Relaxed structures from a DFT study of these cases:
- MoO2Br2 adsorbed on a full inhibitor layer of bis(dimethylamino)dimethylsilane (bound by SiMe2(NMe2)2 + H* → SiC4H12N* + C2H7N; 2.1 per nm²) on amorphous SiO2 with 4.1 OH per nm²
- the reaction O-H* + MoO2Br2 → O-MoO2Br* + HBr at a full inhibitor layer of bis(dimethylamino)dimethylsilane (bound by SiMe2(NMe2)2 + H* → SiC4H12N* + C2H7N; 2.1 per nm²) on amorphous SiO2 with 4.1 OH per nm²
- the reaction O-[C4H12NSi]* + MoO2Br2 → O-MoOBr2(O[C4H12NSi])* at a full inhibitor layer of bis(dimethylamino)dimethylsilane (bound by SiMe2(NMe2)2 + H* → SiC4H12N* + C2H7N; 2.1 per nm²) on amorphous SiO2 with 4.1 OH per nm²
- MoO2Br2 adsorbed on a full inhibitor layer of bis(dimethylamino)dimethylsilane (bound by SiMe2(NMe2)2 + H* → SiC4H12N* + C2H7N; 2.1 per nm²), less one molecule per cell, on amorphous SiO2 with 4.1 OH per nm²
- the reaction O-H* + MoO2Br2 → O-MoO2Br* + HBr at a full inhibitor layer of bis(dimethylamino)dimethylsilane (bound by SiMe2(NMe2)2 + H* → SiC4H12N* + C2H7N; 2.1 per nm²), less one molecule per cell, on amorphous SiO2 with 4.1 OH per nm²
- the reaction O-[C4H12NSi]* + MoO2Br2 → O-MoOBr2(O[C4H12NSi])* at a full inhibitor layer of bis(dimethylamino)dimethylsilane (bound by SiMe2(NMe2)2 + H* → SiC4H12N* + C2H7N; 2.1 per nm²), less one molecule per cell, on amorphous SiO2 with 4.1 OH per nm²

They can include metastable forms and reference structures, such as a clean host or a free molecule. Learned potentials proposed many of the starting structures, and made any amorphous part.

A slab (Br2C12H45MoN3O62Si32), relaxed in r2SCAN+rVV10 with the first 34 atoms held:
157
Lattice="12.0481 0 0 -0.1842 12.0409 0 0 0 30" pbc="T T F"
H 6.495 8.504 6
H 1.397 2.37 6.221
H 5.891 4.253 6.189
H 11.44 11.547 6.235
O 0.269 11.591 6.618
O 0.771 2.226 6.933
O 8.161 3.645 7.092
H 10.633 4.226 7.212
Si 6.606 3.958 7.436
Si 6.571 8.685 7.449
Si 0.771 0.764 7.654
O 7.192 10.182 7.744
H 2.94 4.14 7.884
Si 9.444 3.98 8.027
O 5.941 2.668 8.148
O 7.549 7.546 8.092
O 5.076 8.57 8.086
O 2.237 0.405 8.21
O 6.488 5.182 8.481
O 9.145 0.083 8.704
O 11.695 0.874 8.784
O 9.067 5.368 8.81
O 3.884 10.753 8.875
O 9.703 2.679 8.951
Si 7.654 6.183 8.968
Si 7.948 10.878 9.001
Si 3.326 0.06 9.346
Si 10.2 1.178 9.301
Si 4.285 9.267 9.312
O 8.806 9.659 9.647
O 2.968 8.441 9.835
O 6.863 11.426 10.101
O 5.329 9.28 10.562
O 2.308 11.819 10.685
Si 3.009 4.299 9.334
O 2.994 5.894 9.486
O 4.47 1.166 9.662
Si 5.364 2.518 9.665
O 4.38 3.749 9.987
O 1.802 3.596 10.161
O 7.291 6.472 10.508
Si 2.842 7.029 10.593
O 6.548 2.641 10.777
O 10.37 1.103 10.904
Si 9.173 9.475 11.223
O 1.412 6.793 11.333
O 10.657 10.006 11.493
O 11.748 3.281 11.593
O 4.126 7.045 11.599
Si 1.316 3.315 11.683
O 8.991 7.964 11.744
Si 7.093 11.514 11.703
O 9.068 3.171 11.78
Si 10.475 2.351 11.945
Si 4.975 8.407 11.922
O 7.978 0.877 12.005
Si 7.621 2.45 11.98
Si 7.654 7.066 11.956
Si 2.001 0.294 12.129
O 8.141 10.357 12.112
O 1.979 1.925 12.224
O 0.308 11.831 12.318
O 6.405 7.956 12.525
O 1.74 4.566 12.664
O 5.838 11.401 12.716
Si 1.204 6.102 12.796
Si 11.435 10.603 12.774
O 4.013 9.282 12.874
O 7.943 5.887 12.998
O 0.313 9.366 13.264
O 2.722 11.618 13.265
O 10.779 1.803 13.434
O 11.757 6.071 13.442
O 7.077 2.789 13.465
O 1.964 7.171 13.775
O 10.395 11.219 13.873
H 4.957 5.128 14.041
Si 3.376 10.303 13.96
Si 1.17 8.498 14.331
H 7.871 10.269 14.284
Si 5.923 11.373 14.374
Si 10.283 0.68 14.489
Si 8.536 5.713 14.496
O 9.251 4.244 14.578
O 8.713 0.971 14.711
Si 7.386 1.907 14.819
O 9.656 6.882 14.753
O 6.185 0.831 14.95
H 10.141 4.183 14.941
Si 11.234 6.599 14.913
O 2.305 9.496 14.881
O 7.101 10.381 14.851
O 4.534 10.794 14.947
H 5.352 8.002 14.954
C 4.764 4.871 15.088
H 4.961 3.805 15.199
H 3.704 5.049 15.273
O 0.056 7.905 15.356
H 2.136 2.958 15.607
O 7.394 5.816 15.593
O 11.05 0.817 15.898
O 11.447 5.43 16.025
C 5.354 7.723 16.009
H 0.893 11.346 16.09
O 7.328 2.782 16.162
Si 5.838 5.942 16.161
H 7.943 3.519 16.256
H 4.352 7.903 16.406
H 9.964 9.901 16.384
H 6.048 8.407 16.5
H 3.427 2.271 16.604
C 2.367 2.53 16.587
H 1.78 1.615 16.69
H 2.05 5.836 16.702
H 8.522 10.878 16.665
H 0.743 9.876 17.08
C 9.504 10.622 17.065
C 0.967 10.952 17.105
Si 10.754 0.075 17.363
H 2.011 11.063 17.425
H 5.189 3.485 17.501
O 9.441 4.238 17.61
C 2.318 5.501 17.707
O 0.171 3.68 17.773
Mo 10.926 4.962 17.837
N 5.79 5.473 17.812
H 3.389 5.682 17.847
Si 1.877 3.711 17.922
H 9.339 10.111 18.019
N 0.075 11.682 17.99
H 9.058 1.705 18.061
Br 10.446 7.366 18.132
C 5.611 4.114 18.281
H 1.777 6.137 18.417
H 6.54 7.331 18.462
C 9.896 1.205 18.552
H 6.561 3.658 18.589
C 6.412 6.31 18.823
H 1.883 1.181 19.001
H 10.562 1.966 18.961
H 4.935 4.098 19.146
H 7.401 5.928 19.114
C 0.095 11.12 19.333
H 9.484 0.632 19.386
H 11.799 10.074 19.357
N 2.298 3.181 19.486
H 5.792 6.346 19.728
H 1.116 11.132 19.732
C 2.212 1.78 19.85
H 11.517 11.706 20.006
H 3.185 1.41 20.198
Br 11.129 4.897 20.311
H 2.686 5.08 20.303
C 2.628 4.037 20.608
H 1.487 1.633 20.661
H 3.6 3.75 21.029
H 1.88 3.953 21.403

A slab (Br2C12H45MoN3O62Si32), relaxed in r2SCAN+rVV10 with the first 34 atoms held:
157
Lattice="12.0481 0 0 -0.1842 12.0409 0 0 0 30" pbc="T T F"
H 6.495 8.504 6
H 1.397 2.37 6.221
H 5.891 4.253 6.189
H 11.44 11.547 6.235
O 0.269 11.591 6.618
O 0.771 2.226 6.933
O 8.161 3.645 7.092
H 10.633 4.226 7.212
Si 6.606 3.958 7.436
Si 6.571 8.685 7.449
Si 0.771 0.764 7.654
O 7.192 10.182 7.744
H 2.94 4.14 7.884
Si 9.444 3.98 8.027
O 5.941 2.668 8.148
O 7.549 7.546 8.092
O 5.076 8.57 8.086
O 2.237 0.405 8.21
O 6.488 5.182 8.481
O 9.145 0.083 8.704
O 11.695 0.874 8.784
O 9.067 5.368 8.81
O 3.884 10.753 8.875
O 9.703 2.679 8.951
Si 7.654 6.183 8.968
Si 7.948 10.878 9.001
Si 3.326 0.06 9.346
Si 10.2 1.178 9.301
Si 4.285 9.267 9.312
O 8.806 9.659 9.647
O 2.968 8.441 9.835
O 6.863 11.426 10.101
O 5.329 9.28 10.562
O 2.308 11.819 10.685
Si 3.012 4.302 9.334
O 2.993 5.896 9.493
O 4.471 1.167 9.663
Si 5.366 2.519 9.666
O 4.382 3.75 9.988
O 1.802 3.599 10.157
O 7.299 6.472 10.51
Si 2.836 7.032 10.6
O 6.555 2.647 10.776
O 10.368 1.091 10.904
Si 9.177 9.483 11.223
O 1.405 6.793 11.34
O 10.658 10.023 11.49
O 11.752 3.273 11.587
O 4.12 7.05 11.607
Si 1.323 3.318 11.681
O 8.998 7.971 11.741
Si 7.094 11.518 11.704
O 9.081 3.173 11.807
Si 10.485 2.335 11.935
Si 4.975 8.41 11.924
O 7.985 0.88 11.998
Si 7.621 2.45 11.986
Si 7.659 7.076 11.956
Si 2.005 0.3 12.129
O 8.142 10.361 12.112
O 1.992 1.931 12.217
O 0.305 11.857 12.314
O 6.407 7.96 12.523
O 1.736 4.568 12.663
O 5.841 11.413 12.718
Si 1.193 6.103 12.807
Si 11.437 10.622 12.769
O 4.017 9.29 12.876
O 7.96 5.905 13.004
O 0.323 9.39 13.253
O 2.719 11.621 13.265
O 10.771 1.834 13.445
O 7.076 2.787 13.468
O 11.751 6.048 13.468
O 1.949 7.18 13.776
O 10.397 11.243 13.864
Si 3.376 10.308 13.963
H 9.96 4.025 14.1
H 4.969 5.104 14.075
Si 1.162 8.513 14.33
H 7.871 10.275 14.288
Si 5.923 11.382 14.378
Si 10.287 0.694 14.501
Si 8.528 5.733 14.515
O 8.716 0.984 14.713
O 9.235 4.271 14.68
Si 7.385 1.915 14.832
O 9.657 6.894 14.767
Si 11.232 6.603 14.941
O 2.305 9.501 14.881
O 7.101 10.39 14.854
O 4.534 10.802 14.948
O 6.183 0.84 14.955
H 5.299 7.976 14.974
C 4.766 4.86 15.123
H 4.951 3.794 15.248
H 3.706 5.05 15.3
O 0.038 7.935 15.344
H 2.154 2.974 15.616
O 7.394 5.825 15.614
O 11.058 0.823 15.903
C 5.347 7.715 16.034
O 11.499 5.486 16.083
H 0.894 11.336 16.094
O 7.33 2.787 16.175
Si 5.839 5.935 16.193
H 8.016 3.448 16.326
H 10.004 9.898 16.379
H 4.363 7.901 16.469
H 6.061 8.406 16.484
H 3.428 2.258 16.615
C 2.37 2.527 16.591
H 1.773 1.615 16.671
H 8.549 10.861 16.651
H 2.046 5.83 16.757
H 0.748 9.876 17.099
C 9.531 10.614 17.057
C 0.974 10.953 17.113
Si 10.766 0.075 17.369
H 2.02 11.064 17.424
H 5.191 3.483 17.548
O 9.448 4.234 17.609
O 0.172 3.656 17.789
Mo 10.937 4.95 17.834
C 2.313 5.482 17.758
N 5.802 5.471 17.842
Si 1.878 3.685 17.946
H 3.383 5.66 17.904
H 9.364 10.098 18.007
N 0.089 11.694 17.996
H 9.047 1.681 18.067
Br 10.419 7.353 18.181
C 5.632 4.113 18.317
H 1.77 6.108 18.475
H 6.551 7.334 18.481
C 9.892 1.192 18.558
H 6.589 3.656 18.605
C 6.433 6.313 18.845
H 2.121 1.114 18.935
H 10.546 1.961 18.97
H 7.427 5.936 19.124
H 4.976 4.099 19.196
C 0.111 11.139 19.343
H 9.486 0.61 19.389
H 11.794 10.101 19.379
N 2.335 3.127 19.487
H 1.135 11.133 19.73
C 2.404 1.712 19.799
H 5.822 6.348 19.756
H 11.552 11.744 20.018
H 3.42 1.436 20.112
Br 11.133 4.877 20.318
H 2.558 5.021 20.375
H 1.72 1.46 20.617
C 2.607 3.966 20.638
H 3.61 3.755 21.031
H 1.885 3.782 21.441

A slab (Br2C8H34MoN2O62Si31), relaxed in r2SCAN+rVV10 with the first 34 atoms held:
140
Lattice="12.0481 0 0 -0.1842 12.0409 0 0 0 27.5" pbc="T T F"
H 6.495 8.504 6
H 1.397 2.37 6.221
H 5.891 4.253 6.189
H 11.44 11.547 6.235
O 0.269 11.591 6.618
O 0.771 2.226 6.933
O 8.161 3.645 7.092
H 10.633 4.226 7.212
Si 6.606 3.958 7.436
Si 6.571 8.685 7.449
Si 0.771 0.764 7.654
O 7.192 10.182 7.743
H 2.94 4.14 7.884
Si 9.444 3.98 8.027
O 5.941 2.668 8.148
O 7.549 7.546 8.092
O 5.076 8.57 8.086
O 2.237 0.405 8.21
O 6.488 5.182 8.481
O 9.145 0.083 8.704
O 11.695 0.874 8.784
O 9.067 5.368 8.81
O 3.884 10.753 8.875
O 9.703 2.679 8.951
Si 7.654 6.183 8.968
Si 7.948 10.878 9
Si 3.326 0.06 9.347
Si 10.2 1.178 9.301
Si 4.285 9.267 9.312
O 8.806 9.659 9.647
O 2.968 8.441 9.835
O 6.863 11.426 10.101
O 5.329 9.28 10.562
O 2.308 11.819 10.685
Si 3.02 4.296 9.329
O 3.015 5.89 9.467
O 4.471 1.164 9.661
Si 5.365 2.513 9.662
O 4.389 3.746 9.991
O 1.811 3.586 10.145
O 7.318 6.453 10.526
Si 2.847 7.023 10.574
O 6.555 2.623 10.771
O 10.341 1.084 10.902
Si 9.192 9.48 11.22
O 1.395 6.795 11.267
O 11.734 3.265 11.527
O 10.668 10.025 11.507
O 4.126 7.032 11.585
Si 1.304 3.311 11.659
O 9.012 7.966 11.73
Si 7.094 11.483 11.711
O 9.054 3.164 11.838
Si 10.48 2.334 11.921
Si 4.967 8.399 11.915
O 7.964 0.855 12.034
Si 7.592 2.417 11.995
Si 7.666 7.092 11.966
Si 2.006 0.285 12.14
O 8.153 10.345 12.104
O 1.96 1.922 12.217
O 0.322 11.81 12.357
O 6.403 7.969 12.514
O 1.689 4.582 12.625
Si 1.153 6.126 12.73
O 5.854 11.341 12.737
Si 11.395 10.624 12.822
O 3.983 9.261 12.856
O 7.967 5.981 13.078
O 11.693 6.133 13.338
O 2.748 11.616 13.268
O 10.762 1.848 13.418
O 0.195 9.367 13.389
O 7.041 2.779 13.47
H 9.284 3.87 13.592
O 1.921 7.184 13.711
O 10.329 11.299 13.853
Si 3.368 10.278 13.959
Si 1.13 8.47 14.362
Si 5.948 11.313 14.396
Si 10.287 0.747 14.516
O 9.27 4.22 14.493
Si 8.565 5.682 14.552
H 8.026 10.424 14.615
O 8.726 1.071 14.801
O 6.198 0.779 14.947
Si 7.336 1.922 14.855
Si 11.305 6.448 14.915
O 2.279 9.482 14.872
O 7.117 10.335 14.92
O 4.557 10.707 14.944
H 1.391 2.756 15.046
H 4.503 5.967 15.023
O 9.72 6.756 14.965
H 5.116 7.618 14.968
H 2.504 4.101 15.3
O 0.102 7.771 15.418
C 4.835 6.804 15.641
O 7.425 5.64 15.676
C 1.857 3.383 15.81
O 11.697 5.198 15.828
O 11.169 0.819 15.851
H 7.298 3.806 16.056
O 9.878 9.689 16.059
O 7.179 2.848 16.153
H 3.989 7.154 16.238
H 11.275 1.699 16.331
H 2.498 2.744 16.421
H 7.465 8.544 16.586
Si 6.308 6.383 16.686
Si 0.549 4.243 16.802
H 9.724 4.035 17.017
H 4.031 4.733 17.124
N 11.512 3.008 17.427
C 7.133 7.882 17.389
H 5.043 3.357 17.593
Mo 10.534 9.676 17.601
Br 0.743 10.467 17.667
C 10.159 3.425 17.806
H 1.872 6.09 17.764
H 9.525 2.543 17.934
C 4.753 4.382 17.859
N 5.897 5.268 17.912
H 8 7.622 17.998
H 6.434 8.443 18.013
O 10.506 8.086 18.145
H 1.068 1.87 18.2
C 1.208 5.32 18.166
C 0.064 2.188 18.485
H 11.511 1.287 18.638
H 7.225 3.832 18.718
H 10.15 3.993 18.746
H 0.383 5.834 18.668
H 4.25 4.351 18.835
H 1.769 4.758 18.914
C 6.87 4.853 18.907
H 7.735 5.518 18.905
Br 9.147 11.019 19.021
H 0.123 2.725 19.441
H 6.432 4.876 19.913

A slab (Br2C8H34MoN2O62Si31), relaxed in r2SCAN+rVV10 with the first 34 atoms held:
140
Lattice="12.0481 0 0 -0.1842 12.0409 0 0 0 27.5" pbc="T T F"
H 6.495 8.504 6
H 1.397 2.37 6.221
H 5.891 4.253 6.189
H 11.44 11.547 6.235
O 0.269 11.591 6.618
O 0.771 2.226 6.933
O 8.161 3.645 7.092
H 10.633 4.226 7.212
Si 6.606 3.958 7.436
Si 6.571 8.685 7.449
Si 0.771 0.764 7.654
O 7.192 10.182 7.743
H 2.94 4.14 7.884
Si 9.444 3.98 8.027
O 5.941 2.668 8.148
O 7.549 7.546 8.092
O 5.076 8.57 8.086
O 2.237 0.405 8.21
O 6.488 5.182 8.481
O 9.145 0.083 8.704
O 11.695 0.874 8.784
O 9.067 5.368 8.81
O 3.884 10.753 8.875
O 9.703 2.679 8.951
Si 7.654 6.183 8.968
Si 7.948 10.878 9
Si 3.326 0.06 9.347
Si 10.2 1.178 9.301
Si 4.285 9.267 9.312
O 8.806 9.659 9.647
O 2.968 8.441 9.835
O 6.863 11.426 10.101
O 5.329 9.28 10.562
O 2.308 11.819 10.685
Si 3.021 4.296 9.329
O 3.018 5.89 9.467
O 4.472 1.163 9.661
Si 5.365 2.514 9.661
O 4.389 3.746 9.992
O 1.812 3.585 10.144
O 7.32 6.451 10.528
Si 2.848 7.023 10.574
O 6.559 2.631 10.766
O 10.344 1.084 10.902
Si 9.185 9.48 11.223
O 1.397 6.795 11.268
O 11.741 3.265 11.534
O 10.665 10.016 11.505
O 4.125 7.036 11.587
Si 1.311 3.31 11.661
O 9.004 7.968 11.739
Si 7.089 11.491 11.708
O 9.062 3.163 11.838
Si 10.488 2.331 11.922
Si 4.965 8.404 11.919
O 7.963 0.861 12.024
Si 7.596 2.424 11.99
Si 7.662 7.087 11.972
Si 2.003 0.282 12.139
O 8.145 10.349 12.105
O 1.964 1.919 12.216
O 0.318 11.808 12.346
O 6.397 7.963 12.521
O 1.706 4.582 12.623
Si 1.163 6.124 12.731
O 5.837 11.363 12.722
Si 11.399 10.616 12.815
O 3.984 9.258 12.872
O 7.96 5.979 13.089
O 11.702 6.117 13.335
O 2.734 11.607 13.269
O 10.772 1.839 13.418
O 0.202 9.366 13.388
O 7.041 2.793 13.463
H 9.292 3.859 13.565
O 1.924 7.189 13.711
O 10.332 11.29 13.843
Si 3.358 10.275 13.97
H 4.864 6.053 14.112
Si 1.124 8.467 14.373
Si 5.927 11.346 14.381
Si 10.274 0.734 14.5
O 9.29 4.198 14.47
H 7.998 10.42 14.502
Si 8.572 5.654 14.554
O 8.707 1.05 14.75
Si 7.337 1.923 14.84
H 4.733 4.45 14.828
O 6.167 0.813 14.932
H 1.078 2.585 14.914
Si 11.318 6.424 14.914
O 2.274 9.479 14.89
O 7.12 10.395 14.894
O 4.548 10.729 14.944
C 4.682 5.519 15.048
O 9.731 6.717 14.978
H 2.402 3.728 15.164
H 3.665 5.764 15.364
O 0.098 7.755 15.415
C 1.663 3.109 15.675
O 7.451 5.59 15.695
H 6.326 8.378 15.712
O 11.733 5.18 15.826
O 11.115 0.799 15.863
O 9.691 9.589 15.908
H 7.435 3.766 16.104
O 7.226 2.821 16.161
H 2.203 2.354 16.251
Si 5.945 6.018 16.31
H 11.164 1.674 16.362
C 6.011 7.839 16.607
Si 0.532 4.12 16.738
H 5.031 8.223 16.902
H 9.708 4.185 17.039
H 4.172 3.897 17.115
N 11.406 3.011 17.44
H 6.72 8.093 17.399
Mo 9.932 9.874 17.539
H 2.155 5.764 17.616
C 10.107 3.562 17.836
N 5.73 5.145 17.762
C 4.878 3.988 17.94
H 9.399 2.747 18.013
H 5.46 3.059 17.987
Br 0.198 10.314 17.986
C 1.404 5.101 18.053
H 0.872 1.758 18.218
O 9.507 8.458 18.336
Br 8.458 11.622 18.26
C 11.959 2.179 18.516
H 0.688 5.726 18.596
H 11.282 1.345 18.721
H 7.333 6.165 18.672
H 10.176 4.163 18.754
H 1.914 4.464 18.777
C 6.679 5.308 18.847
H 4.301 4.08 18.87
H 7.316 4.418 18.957
H 0.047 2.745 19.447
H 6.164 5.467 19.803

A slab (Br2C8H34MoN2O62Si31), relaxed in r2SCAN+rVV10 with the first 34 atoms held:
140
Lattice="12.0481 0 0 -0.1842 12.0409 0 0 0 27.5" pbc="T T F"
H 6.495 8.504 6
H 1.397 2.37 6.221
H 5.891 4.253 6.189
H 11.44 11.547 6.235
O 0.269 11.591 6.618
O 0.771 2.226 6.933
O 8.161 3.645 7.092
H 10.633 4.226 7.212
Si 6.606 3.958 7.436
Si 6.571 8.685 7.449
Si 0.771 0.764 7.654
O 7.192 10.182 7.743
H 2.94 4.14 7.884
Si 9.444 3.98 8.027
O 5.941 2.668 8.148
O 7.549 7.546 8.092
O 5.076 8.57 8.086
O 2.237 0.405 8.21
O 6.488 5.182 8.481
O 9.145 0.083 8.704
O 11.695 0.874 8.784
O 9.067 5.368 8.81
O 3.884 10.753 8.875
O 9.703 2.679 8.951
Si 7.654 6.183 8.968
Si 7.948 10.878 9
Si 3.326 0.06 9.347
Si 10.2 1.178 9.301
Si 4.285 9.267 9.312
O 8.806 9.659 9.647
O 2.968 8.441 9.835
O 6.863 11.426 10.101
O 5.329 9.28 10.562
O 2.308 11.819 10.685
Si 3.021 4.295 9.33
O 3.015 5.89 9.466
O 4.472 1.164 9.661
Si 5.365 2.512 9.662
O 4.39 3.746 9.992
O 1.812 3.583 10.144
O 7.315 6.456 10.523
Si 2.848 7.023 10.573
O 6.558 2.621 10.768
O 10.341 1.083 10.903
Si 9.192 9.48 11.22
O 1.394 6.797 11.262
O 11.734 3.262 11.526
O 10.667 10.027 11.507
O 4.127 7.031 11.584
Si 1.304 3.31 11.659
O 9.015 7.964 11.729
Si 7.093 11.48 11.711
O 9.054 3.161 11.84
Si 10.48 2.332 11.922
Si 4.967 8.399 11.916
O 7.963 0.852 12.034
Si 7.592 2.414 11.995
Si 7.666 7.092 11.963
Si 2.006 0.284 12.141
O 8.152 10.343 12.103
O 1.961 1.922 12.219
O 0.321 11.812 12.361
O 6.404 7.969 12.514
O 1.686 4.584 12.621
Si 1.148 6.128 12.724
O 5.856 11.336 12.741
Si 11.392 10.625 12.824
O 3.981 9.259 12.856
O 7.968 5.973 13.066
O 11.686 6.139 13.324
O 2.748 11.613 13.268
O 10.763 1.849 13.421
O 0.191 9.369 13.394
O 7.033 2.775 13.466
H 9.283 3.861 13.59
O 1.917 7.183 13.706
O 10.322 11.303 13.851
Si 3.366 10.273 13.96
Si 1.125 8.467 14.364
Si 5.948 11.31 14.401
Si 10.282 0.749 14.518
O 9.259 4.211 14.491
Si 8.557 5.673 14.544
H 8.025 10.419 14.625
O 8.723 1.078 14.805
O 6.196 0.777 14.949
Si 7.33 1.925 14.855
Si 11.298 6.445 14.904
O 2.278 9.476 14.873
O 7.117 10.334 14.932
O 4.557 10.703 14.946
O 9.712 6.75 14.959
H 5.252 7.78 15.049
H 1.417 2.741 15.058
H 4.471 6.201 15.111
H 2.503 4.116 15.275
O 0.101 7.761 15.415
O 7.403 5.635 15.655
C 4.909 6.991 15.724
C 1.874 3.397 15.806
O 11.688 5.185 15.802
O 11.161 0.813 15.857
H 7.27 3.815 16.046
O 9.963 9.708 16.081
O 7.166 2.855 16.15
H 11.28 1.689 16.341
H 2.532 2.785 16.427
H 4.124 7.421 16.352
Si 6.367 6.423 16.72
H 7.555 8.556 16.659
Si 0.556 4.255 16.787
H 9.73 4.015 17.007
H 4.038 4.837 17.088
N 11.532 3.016 17.431
C 7.33 7.828 17.443
H 5.011 3.423 17.533
Mo 10.59 9.858 17.629
H 1.844 6.141 17.706
Br 0.817 10.605 17.654
C 10.177 3.434 17.811
C 4.739 4.447 17.825
N 5.902 5.306 17.926
H 8.276 7.493 17.871
H 9.551 2.551 17.973
C 1.202 5.364 18.131
H 1.105 1.914 18.218
H 6.759 8.338 18.222
O 10.567 8.327 18.319
C 0.1 2.229 18.506
H 0.371 5.87 18.632
H 11.558 1.328 18.689
H 7.203 3.835 18.723
H 10.172 4.031 18.735
H 4.218 4.399 18.791
H 1.784 4.831 18.884
C 6.839 4.85 18.937
Br 9.144 11.291 18.896
H 7.701 5.517 18.994
H 0.164 2.792 19.448
H 6.362 4.835 19.925

A slab (Br2C8H34MoN2O62Si31), relaxed in r2SCAN+rVV10 with the first 34 atoms held:
140
Lattice="12.0481 0 0 -0.1842 12.0409 0 0 0 27.5" pbc="T T F"
H 6.495 8.504 6
H 1.397 2.37 6.221
H 5.891 4.253 6.189
H 11.44 11.547 6.235
O 0.269 11.591 6.618
O 0.771 2.226 6.933
O 8.161 3.645 7.092
H 10.633 4.226 7.212
Si 6.606 3.958 7.436
Si 6.571 8.685 7.449
Si 0.771 0.764 7.654
O 7.192 10.182 7.743
H 2.94 4.14 7.884
Si 9.444 3.98 8.027
O 5.941 2.668 8.148
O 7.549 7.546 8.092
O 5.076 8.57 8.086
O 2.237 0.405 8.21
O 6.488 5.182 8.481
O 9.145 0.083 8.704
O 11.695 0.874 8.784
O 9.067 5.368 8.81
O 3.884 10.753 8.875
O 9.703 2.679 8.951
Si 7.654 6.183 8.968
Si 7.948 10.878 9
Si 3.326 0.06 9.347
Si 10.2 1.178 9.301
Si 4.285 9.267 9.312
O 8.806 9.659 9.647
O 2.968 8.441 9.835
O 6.863 11.426 10.101
O 5.329 9.28 10.562
O 2.308 11.819 10.685
Si 3.013 4.294 9.333
O 3.011 5.89 9.469
O 4.472 1.162 9.659
Si 5.365 2.512 9.667
O 4.385 3.745 9.991
O 1.803 3.593 10.156
O 7.299 6.465 10.513
Si 2.846 7.023 10.577
O 6.532 2.605 10.805
O 10.346 1.102 10.901
Si 9.177 9.468 11.219
O 1.408 6.798 11.288
O 10.648 10.03 11.485
O 11.731 3.269 11.561
O 4.136 7.037 11.576
Si 1.299 3.315 11.675
O 9.003 7.959 11.741
Si 7.091 11.496 11.703
O 9.034 3.167 11.797
Si 10.452 2.36 11.929
Si 4.978 8.397 11.917
O 7.984 0.846 12.038
Si 7.605 2.417 12.011
Si 7.671 7.054 11.962
Si 2.001 0.295 12.132
O 8.123 10.325 12.116
O 1.974 1.928 12.221
O 0.303 11.847 12.328
O 6.41 7.941 12.527
O 1.692 4.58 12.642
Si 1.146 6.12 12.746
O 5.838 11.372 12.722
Si 11.435 10.608 12.77
O 4.008 9.258 12.874
O 7.988 5.888 13.009
O 0.316 9.38 13.244
O 11.668 6.132 13.298
O 2.724 11.602 13.26
O 10.74 1.795 13.406
H 4.946 5.74 13.388
O 7.057 2.708 13.508
O 1.907 7.164 13.75
O 10.383 11.213 13.872
H 5.123 4.092 13.977
Si 3.349 10.271 13.96
H 7.75 10.08 14.105
C 4.779 5.092 14.248
Si 1.12 8.489 14.338
H 3.699 5.052 14.409
Si 5.91 11.323 14.373
Si 10.283 0.675 14.461
Si 8.487 5.721 14.55
O 8.747 0.973 14.819
O 9.174 4.274 14.755
Si 11.241 6.518 14.848
O 9.653 6.824 14.841
O 7.142 10.343 14.81
Si 7.381 1.856 14.883
O 2.282 9.47 14.879
O 4.534 10.728 14.943
O 6.206 0.751 15.003
O -0.019 7.883 15.306
H 8.794 3.787 15.51
O 7.246 5.965 15.542
H 5.311 8.151 15.643
O 11.178 0.841 15.815
O 11.715 5.356 15.839
Si 5.627 5.739 15.755
H 4.085 3.253 16.025
O 7.445 2.803 16.172
C 4.969 7.371 16.329
H 8.049 10.457 16.316
H 6.691 3.457 16.446
H 3.879 7.407 16.351
O 0.146 10.37 16.573
O 1.85 0.534 16.686
C 4.381 3.569 17.025
N 5.549 4.455 16.967
Mo 0.11 11.998 16.976
H 1.218 3.14 17.117
H 2.249 6.089 17.141
H 5.339 7.639 17.321
H 11.555 2.829 17.414
H 3.524 4.05 17.511
Si -0.019 5.223 17.467
H 4.631 2.671 17.597
H 9.329 7.144 17.644
Br 8.796 10.596 17.557
C 0.362 3.43 17.731
H 1.208 7.376 17.736
C 1.439 6.315 17.84
H 8.858 4.657 17.955
H 10.947 7.737 18.019
C 5.972 4.845 18.316
H 6.791 5.562 18.262
C 10.17 7.044 18.345
N 10.671 5.679 18.406
C 9.625 4.732 18.74
H 0.588 3.195 18.771
H 10.034 3.735 18.904
H 6.324 3.968 18.869
H 5.147 5.3 18.878
H 1.808 6.145 18.854
Br 11.894 0.133 19.343
H 9.821 7.373 19.331
H 9.121 5.04 19.664
